Relaxed structures: R-3c AlF3(01-12) on Fm-3m BaTe(100)

1 cell of AlF3(01-12) on 1 of BaTe(100), with [01-1-1] along [011]; the film is strained by +3.5% and −0.7% in the plane and +0.4% along its normal. The learned potential PET-MAD placed the film on the substrate, for up to three pairs of terminations. DFT then relaxed up to 6 Å on each side of the interface, with the rest of the substrate held and the rest of the film rigid, and the same atoms of each slab alone.

The interface (12 Al, 6 Ba, 36 F and 6 Te atoms), relaxed in r2SCAN+rVV10:
60
Lattice="4.9642 0 0 0 4.9642 0 0 0 56" pbc="T T F"
Te 0.005 0.005 7.592
Ba 2.488 2.485 7.671
Ba 0.006 0.006 11.073
Te 2.486 2.489 11.093
Te 0 0 14.595
Ba 2.482 2.482 14.595
Ba 0 0 18.105
Te 2.482 2.482 18.105
Te 4.963 4.958 21.569
Ba 2.481 2.48 21.68
Ba 4.961 0.032 25.018
Te 2.478 2.476 25.389
F 4.942 4.348 27.392
F 1.512 0.854 28.786
F 3.979 1.263 28.803
Al 0.06 4.737 29.036
Al 2.552 2.235 29.148
F 1.139 3.284 29.336
F 3.55 3.692 29.36
F 0.131 0.144 30.816
F 2.6 1.808 30.873
F 4.125 3.262 32.283
F 1.643 3.682 32.294
Al 2.679 2.235 32.606
Al 0.195 4.712 32.579
F 3.719 0.785 32.892
F 1.229 1.199 32.899
F 2.761 2.69 34.334
F 0.252 4.274 34.339
F 1.831 0.771 35.755
F 4.318 1.229 35.755
Al 2.854 2.242 36.071
Al 0.368 4.728 36.07
F 1.391 3.266 36.37
F 3.877 3.712 36.401
F 0.475 0.208 37.804
F 2.93 1.792 37.81
F 4.509 3.253 39.226
F 2.032 3.711 39.226
Al 3.046 2.245 39.541
Al 0.568 4.724 39.542
F 4.069 0.784 39.84
F 1.592 1.229 39.872
F 3.154 2.69 41.275
F 0.644 4.274 41.281
F 2.223 0.771 42.697
F 4.711 1.229 42.697
Al 0.759 4.718 42.98
Al 3.245 2.234 43.056
F 1.785 3.264 43.33
F 4.272 3.702 43.341
F 0.845 0.234 44.69
F 3.31 1.838 44.832
F 4.831 3.278 46.258
F 2.263 3.629 46.306
Al 0.885 4.718 46.353
Al 3.381 2.201 46.704
F 4.466 0.713 46.85
F 1.942 1.063 46.881
F 3.468 2.62 48.315

The strained slab of R-3c AlF3(01-12) alone (12 Al and 36 F atoms), relaxed in r2SCAN+rVV10:
48
Lattice="4.9642 0 0 0 4.9642 0 0 0 34.56" pbc="T T F"
F 4.95 4.322 6.789
F 1.498 0.913 8.217
F 3.937 1.255 8.248
Al 0.062 4.735 8.397
Al 2.557 2.221 8.73
F 1.18 3.31 8.797
F 3.577 3.658 8.83
F 0.132 0.135 10.256
F 2.599 1.752 10.395
F 4.12 3.252 11.755
F 1.641 3.663 11.764
Al 0.196 4.704 12.029
Al 2.681 2.222 12.111
F 3.725 0.772 12.381
F 1.232 1.182 12.386
F 2.765 2.688 13.812
F 0.256 4.272 13.818
F 1.835 0.769 15.234
F 4.322 1.227 15.234
Al 0.372 4.726 15.549
Al 2.858 2.24 15.55
F 1.395 3.264 15.848
F 3.882 3.71 15.88
F 0.479 0.206 17.283
F 2.934 1.79 17.289
F 4.514 3.251 18.705
F 2.037 3.709 18.704
Al 3.051 2.244 19.02
Al 0.573 4.722 19.021
F 4.074 0.782 19.319
F 1.596 1.228 19.351
F 3.158 2.688 20.754
F 0.649 4.272 20.76
F 2.228 0.769 22.176
F 4.715 1.227 22.175
Al 3.25 2.232 22.535
Al 0.764 4.716 22.459
F 1.789 3.263 22.809
F 4.277 3.7 22.82
F 0.849 0.232 24.169
F 3.315 1.836 24.31
F 4.835 3.276 25.737
F 2.268 3.627 25.785
Al 0.889 4.716 25.832
Al 3.386 2.199 26.183
F 4.47 0.711 26.328
F 1.946 1.061 26.36
F 3.473 2.619 27.794
